Relaxed structures: P42/nmc ZrO2(100) on P3221 SiO2(10-10)

4 cells of ZrO2(100) on 3 of SiO2(10-10), with [001] along [0001]; the film is strained by +3.5% and +1.7% in the plane and −1.4% along its normal. The learned potential PET-MAD placed the film on the substrate, for up to three pairs of terminations. DFT then relaxed up to 6 Å on each side of the interface, with the rest of the substrate held and the rest of the film rigid, and the same atoms of each slab alone.

The strained slab of P42/nmc ZrO2(100) alone (88 O and 44 Zr atoms), relaxed in r2SCAN+rVV10:
132
Lattice="0 5.3827 0 -14.622 0 0 0 0 32" pbc="T T F"
O -13.334 1.357 7.052
O -9.678 1.357 7.052
O -6.022 1.357 7.052
O -2.367 1.357 7.052
O -13.334 3.841 7.108
O -9.678 3.841 7.108
O -6.023 3.841 7.108
O -2.367 3.841 7.108
Zr -11.506 2.488 7.394
Zr -7.85 2.488 7.394
Zr -4.195 2.488 7.394
Zr -0.539 2.488 7.394
Zr -13.333 5.249 8.58
Zr -9.678 5.249 8.58
Zr -6.022 5.249 8.58
Zr -2.367 5.249 8.58
O -11.505 1.073 8.853
O -7.85 1.073 8.853
O -4.194 1.073 8.853
O -0.539 1.073 8.853
O -11.506 3.836 8.895
O -7.851 3.836 8.895
O -4.195 3.836 8.895
O -0.539 3.836 8.895
O -13.335 4.761 10.641
O -9.679 4.761 10.641
O -6.024 4.761 10.641
O -2.368 4.761 10.641
O -13.332 2.095 10.818
O -9.676 2.095 10.818
O -6.021 2.095 10.818
O -2.365 2.095 10.818
Zr -11.503 3.002 10.809
Zr -7.847 3.002 10.809
Zr -4.192 3.002 10.809
Zr -0.536 3.002 10.809
Zr -13.332 0.415 12.456
Zr -9.677 0.415 12.456
Zr -6.021 0.415 12.456
Zr -2.366 0.415 12.456
O -11.505 1.421 12.455
O -7.849 1.421 12.455
O -4.194 1.421 12.455
O -0.538 1.421 12.455
O -11.505 4.117 12.455
O -7.85 4.117 12.455
O -4.194 4.117 12.455
O -0.539 4.117 12.455
O -13.332 2.068 14.227
O -9.677 2.068 14.227
O -6.021 2.068 14.227
O -2.366 2.068 14.227
Zr -11.505 3.073 14.228
Zr -7.849 3.073 14.228
Zr -4.194 3.073 14.228
Zr -0.538 3.073 14.228
O -13.333 4.754 14.228
O -9.677 4.754 14.228
O -6.022 4.754 14.228
O -2.366 4.754 14.228
Zr -13.332 0.415 16.001
Zr -9.677 0.415 16.001
Zr -6.021 0.415 16.001
Zr -2.366 0.415 16.001
O -11.505 1.421 16
O -7.849 1.421 16
O -4.194 1.421 16
O -0.538 1.421 16
O -11.505 4.117 16
O -7.85 4.117 16
O -4.194 4.117 16
O -0.539 4.117 16
O -13.332 2.068 17.772
O -9.677 2.068 17.772
O -6.021 2.068 17.772
O -2.366 2.068 17.772
Zr -11.505 3.073 17.773
Zr -7.849 3.073 17.773
Zr -4.194 3.073 17.773
Zr -0.538 3.073 17.773
O -13.333 4.754 17.773
O -9.677 4.754 17.773
O -6.022 4.754 17.773
O -2.366 4.754 17.773
Zr -13.332 0.415 19.546
Zr -9.677 0.415 19.546
Zr -6.021 0.415 19.546
Zr -2.366 0.415 19.546
O -11.505 1.421 19.545
O -7.849 1.421 19.545
O -4.194 1.421 19.545
O -0.538 1.421 19.545
O -11.505 4.117 19.545
O -7.85 4.117 19.545
O -4.194 4.117 19.545
O -0.539 4.117 19.545
O -13.332 2.094 21.181
O -9.676 2.094 21.181
O -6.021 2.094 21.181
O -2.365 2.094 21.181
Zr -11.502 3.003 21.187
Zr -7.847 3.003 21.187
Zr -4.191 3.003 21.187
Zr -0.536 3.003 21.187
O -13.336 4.763 21.361
O -9.68 4.763 21.361
O -6.025 4.763 21.361
O -2.369 4.763 21.361
O -11.506 3.813 23.105
O -7.851 3.813 23.105
O -4.195 3.813 23.105
O -0.54 3.813 23.105
O -11.503 1.047 23.169
O -7.848 1.047 23.169
O -4.192 1.047 23.169
O -0.537 1.047 23.169
Zr -13.332 5.246 23.431
Zr -9.676 5.246 23.431
Zr -6.021 5.246 23.431
Zr -2.365 5.246 23.431
Zr -11.505 2.485 24.615
Zr -7.849 2.485 24.615
Zr -4.194 2.485 24.615
Zr -0.538 2.485 24.615
O -13.333 3.845 24.913
O -9.678 3.845 24.913
O -6.022 3.845 24.913
O -2.367 3.845 24.913
O -13.333 1.367 24.961
O -9.677 1.367 24.961
O -6.022 1.367 24.961
O -2.366 1.367 24.961

The interface (178 O, 45 Si and 44 Zr atoms), relaxed in r2SCAN+rVV10:
267
Lattice="0 5.3827 0 -14.622 0 0 0 0 53.76" pbc="T T F"
O -13.638 3.945 7.224
O -8.764 3.945 7.224
O -3.89 3.945 7.224
O -11.87 0.761 7.462
O -6.996 0.761 7.462
O -2.122 0.761 7.462
Si -13.154 5.165 8.013
Si -8.28 5.165 8.013
Si -3.406 5.165 8.013
Si -10.784 1.584 8.231
Si -5.91 1.584 8.231
Si -1.036 1.584 8.231
O -14.216 1.032 8.319
O -9.342 1.032 8.319
O -4.468 1.032 8.319
O -11.064 2.802 9.175
O -6.19 2.802 9.175
O -1.316 2.802 9.175
O -12.652 4.863 9.577
O -7.778 4.863 9.577
O -2.904 4.863 9.577
Si -11.986 3.586 10.273
Si -7.112 3.586 10.273
Si -2.238 3.586 10.273
O -12.996 2.469 10.848
O -8.122 2.469 10.848
O -3.248 2.469 10.848
O -11.05 4.16 11.459
O -6.176 4.16 11.459
O -1.302 4.16 11.459
O -10.09 1.18 11.982
O -5.216 1.18 11.982
O -0.342 1.18 11.982
Si -13.493 1.802 12.227
Si -8.619 1.802 12.227
Si -3.745 1.802 12.227
Si -11.053 0 12.528
Si -6.179 0 12.528
Si -1.305 0 12.528
O -12.53 0.604 12.754
O -7.656 0.604 12.754
O -2.782 0.604 12.754
O -13.515 2.984 13.322
O -8.641 2.984 13.322
O -3.767 2.984 13.322
O -10.51 4.779 13.92
O -5.636 4.779 13.92
O -0.762 4.779 13.92
Si -14.449 3.588 14.488
Si -9.575 3.588 14.488
Si -4.701 3.588 14.488
O -10.51 2.398 15.057
O -5.636 2.398 15.057
O -0.762 2.398 15.057
O -13.515 4.193 15.654
O -8.641 4.193 15.654
O -3.767 4.193 15.654
O -12.53 1.19 16.223
O -7.656 1.19 16.223
O -2.782 1.19 16.223
Si -11.053 1.794 16.449
Si -6.179 1.794 16.449
Si -1.305 1.794 16.449
Si -13.49 0 16.749
Si -8.616 0 16.749
Si -3.742 0 16.749
O -10.093 0.604 16.975
O -5.219 0.604 16.975
O -0.345 0.604 16.975
O -11.078 2.984 17.543
O -6.204 2.984 17.543
O -1.33 2.984 17.543
O -12.947 4.779 18.141
O -8.073 4.779 18.141
O -3.199 4.779 18.141
Si -12.012 3.588 18.709
Si -7.138 3.588 18.709
Si -2.264 3.588 18.709
O -12.947 2.398 19.278
O -8.073 2.398 19.278
O -3.199 2.398 19.278
O -11.078 4.193 19.876
O -6.204 4.193 19.876
O -1.33 4.193 19.876
O -10.093 1.19 20.444
O -5.219 1.19 20.444
O -0.345 1.19 20.444
Si -13.49 1.794 20.67
Si -8.616 1.794 20.67
Si -3.742 1.794 20.67
Si -11.053 0 20.97
Si -6.179 0 20.97
Si -1.305 0 20.97
O -12.53 0.604 21.196
O -7.656 0.604 21.196
O -2.782 0.604 21.196
O -13.515 2.984 21.764
O -8.641 2.984 21.764
O -3.767 2.984 21.764
O -10.513 4.792 22.363
O -5.623 4.769 22.361
O -0.763 4.778 22.365
Si -14.483 3.553 22.904
Si -9.625 3.558 22.894
Si -4.673 3.604 22.977
O -0.778 2.28 23.28
O -10.6 2.366 23.373
O -5.637 2.542 23.753
O -8.722 4.108 24.106
O -3.711 4.215 24.112
O -13.607 4.079 24.158
O -12.594 1.067 24.5
O -7.642 1.107 24.514
O -2.792 1.188 24.494
Si -1.315 1.789 24.712
Si -11.175 1.776 24.755
Si -6.222 1.717 25.009
Si -8.685 0.013 25.078
Si -3.669 0.034 25.206
Si -13.572 5.351 25.155
O -10.162 0.624 25.292
O -0.409 0.606 25.35
O -5.187 0.559 25.464
O -1.226 3.119 25.636
O -11.364 3.006 25.789
O -6.566 2.567 26.396
O -8.105 4.826 26.474
O -3.018 4.786 26.568
O -13.023 4.888 26.643
Si -2.228 3.392 26.875
O -3.152 2.073 26.955
Si -12.329 3.434 27.017
O -9.158 2.414 27.082
Si -7.865 3.352 27.074
O -13.505 2.362 27.168
O -1.506 3.329 28.345
O -11.498 3.469 28.431
O -7.442 3.509 28.633
O -4.601 0.357 28.82
O -0.982 0.476 28.774
Zr -13.74 1.192 28.752
Zr -2.852 1.434 28.846
Zr -9.927 1.657 28.796
O -11.7 0.72 28.874
O -8.063 0.78 29
O -4.532 2.913 29.004
Zr -6.178 1.631 29.057
Zr -0.941 4.168 30.239
O -13.909 2.456 30.275
O -13.623 5.032 30.262
O -9.872 2.888 30.374
Zr -4.498 4.27 30.438
Zr -11.634 4.466 30.359
O -2.482 2.586 30.536
Zr -8.045 4.507 30.474
O -9.895 0.14 30.556
O -2.691 5.26 30.574
O -6.238 0.093 30.679
O -6.425 2.787 30.707
O -11.817 0.8 32.148
O -11.804 3.469 32.174
O -0.731 3.459 32.24
O -0.774 0.748 32.328
O -8.125 0.816 32.312
Zr -2.6 1.673 32.343
Zr -13.662 1.791 32.269
Zr -9.939 1.791 32.253
O -4.44 3.366 32.298
O -8.303 3.542 32.275
O -4.426 0.708 32.39
Zr -6.213 1.664 32.384
O -13.606 0.101 34.035
O -9.951 0.101 34.035
O -6.295 0.101 34.035
O -2.64 0.101 34.035
O -13.607 2.798 34.036
O -9.951 2.798 34.036
O -6.296 2.798 34.036
O -2.64 2.798 34.036
Zr -11.779 4.479 34.036
Zr -8.123 4.479 34.036
Zr -4.468 4.479 34.036
Zr -0.812 4.479 34.036
O -11.779 0.749 35.808
O -8.123 0.749 35.808
O -4.468 0.749 35.808
O -0.812 0.749 35.808
Zr -13.606 1.754 35.809
Zr -9.951 1.754 35.809
Zr -6.295 1.754 35.809
Zr -2.64 1.754 35.809
O -11.779 3.434 35.808
O -8.123 3.434 35.808
O -4.468 3.434 35.808
O -0.812 3.434 35.808
O -13.606 0.101 37.58
O -9.951 0.101 37.58
O -6.295 0.101 37.58
O -2.64 0.101 37.58
O -13.607 2.798 37.581
O -9.951 2.798 37.581
O -6.296 2.798 37.581
O -2.64 2.798 37.581
Zr -11.779 4.479 37.581
Zr -8.123 4.479 37.581
Zr -4.468 4.479 37.581
Zr -0.812 4.479 37.581
O -11.779 0.749 39.353
O -8.123 0.749 39.353
O -4.468 0.749 39.353
O -0.812 0.749 39.353
Zr -13.606 1.754 39.354
Zr -9.951 1.754 39.354
Zr -6.295 1.754 39.354
Zr -2.64 1.754 39.354
O -11.779 3.434 39.353
O -8.123 3.434 39.353
O -4.468 3.434 39.353
O -0.812 3.434 39.353
O -13.606 0.101 41.125
O -9.951 0.101 41.125
O -6.295 0.101 41.125
O -2.64 0.101 41.125
O -13.607 2.798 41.126
O -9.951 2.798 41.126
O -6.296 2.798 41.126
O -2.64 2.798 41.126
Zr -11.779 4.479 41.126
Zr -8.123 4.479 41.126
Zr -4.468 4.479 41.126
Zr -0.812 4.479 41.126
O -11.778 0.775 42.762
O -8.122 0.775 42.762
O -4.467 0.775 42.762
O -0.811 0.775 42.762
Zr -13.604 1.683 42.767
Zr -9.948 1.683 42.767
Zr -6.293 1.683 42.767
Zr -2.637 1.683 42.767
O -11.782 3.444 42.941
O -8.127 3.444 42.941
O -4.471 3.444 42.941
O -0.816 3.444 42.941
O -13.608 2.494 44.685
O -9.953 2.494 44.685
O -6.297 2.494 44.685
O -2.642 2.494 44.685
O -13.605 5.11 44.749
O -9.95 5.11 44.749
O -6.294 5.11 44.749
O -2.639 5.11 44.749
Zr -11.778 3.927 45.012
Zr -8.122 3.927 45.012
Zr -4.467 3.927 45.012
Zr -0.811 3.927 45.012
Zr -13.607 1.166 46.196
Zr -9.951 1.166 46.196
Zr -6.296 1.166 46.196
Zr -2.64 1.166 46.196
O -11.779 0.048 46.542
O -8.123 0.048 46.542
O -4.468 0.048 46.542
O -0.812 0.048 46.542
O -11.779 2.526 46.494
O -8.124 2.526 46.494
O -4.468 2.526 46.494
O -0.813 2.526 46.494
